Relaxed structures: Mo0.25W0.75Te2 on WSTe

In the stack, the two sheets are strained by up to about 3% to share a cell.

The stack (Mo3S13Te37W22), relaxed in r2SCAN+rVV10:
75
Lattice="12.1759 0 0 -6.0879 10.5446 0 0 0 24.9237" pbc="T T F"
S 7.025 0.27 7.009
S 3.747 1.081 7.01
S 0.469 1.893 7.009
S 9.366 2.704 7.01
S 6.088 3.515 7.011
S 2.809 4.326 7.009
S -0.468 5.138 7.008
S 8.43 5.949 7.009
S 5.151 6.76 7.01
S 1.872 7.571 7.009
S -1.405 8.381 7.009
S -4.683 9.192 7.01
S 4.214 10.004 7.01
W 0 0 8.477
W 8.897 0.81 8.477
W 5.619 1.622 8.477
W 2.342 2.434 8.476
W -0.936 3.243 8.475
W 7.962 4.055 8.477
W 4.684 4.868 8.476
W 1.405 5.678 8.474
W -1.874 6.488 8.475
W 7.025 7.3 8.477
W 3.746 8.112 8.476
W 0.467 8.923 8.475
W -2.811 9.734 8.477
Te 7.022 0.271 10.364
Te 3.747 1.083 10.364
Te 0.471 1.893 10.361
Te 9.367 2.702 10.364
Te 6.089 3.516 10.366
Te 2.812 4.329 10.359
Te -0.467 5.135 10.356
Te 8.43 5.945 10.362
Te 5.151 6.761 10.363
Te 1.87 7.572 10.357
Te -1.407 8.38 10.36
Te -4.683 9.192 10.363
Te 4.213 10.004 10.363
Te 2.337 0.17 14.314
Te 8.429 0.171 14.317
Te -0.707 1.926 14.315
Te 5.386 1.929 14.312
Te 2.338 3.682 14.321
Te 8.422 3.686 14.313
Te -0.705 5.446 14.321
Te 5.384 5.437 14.314
Te -3.749 7.201 14.319
Te 2.339 7.198 14.319
Te -0.7 8.958 14.317
Te 5.385 8.958 14.314
Mo 0.31 0.17 16.125
W 6.395 0.171 16.125
W 3.357 1.922 16.125
W 9.444 1.933 16.125
W 0.304 3.684 16.127
Mo 6.397 3.684 16.125
W -2.732 5.439 16.126
W 3.357 5.445 16.126
Mo 0.311 7.2 16.127
W 6.392 7.2 16.124
W -2.731 8.962 16.125
W 3.357 8.953 16.126
Te 2.337 0.17 17.935
Te 8.427 0.17 17.932
Te -0.704 1.925 17.935
Te 5.384 1.929 17.935
Te 2.339 3.685 17.932
Te 8.425 3.685 17.935
Te -0.703 5.444 17.935
Te 5.384 5.44 17.935
Te -3.749 7.199 17.932
Te 2.337 7.199 17.935
Te -0.703 8.955 17.935
Te 5.385 8.959 17.935
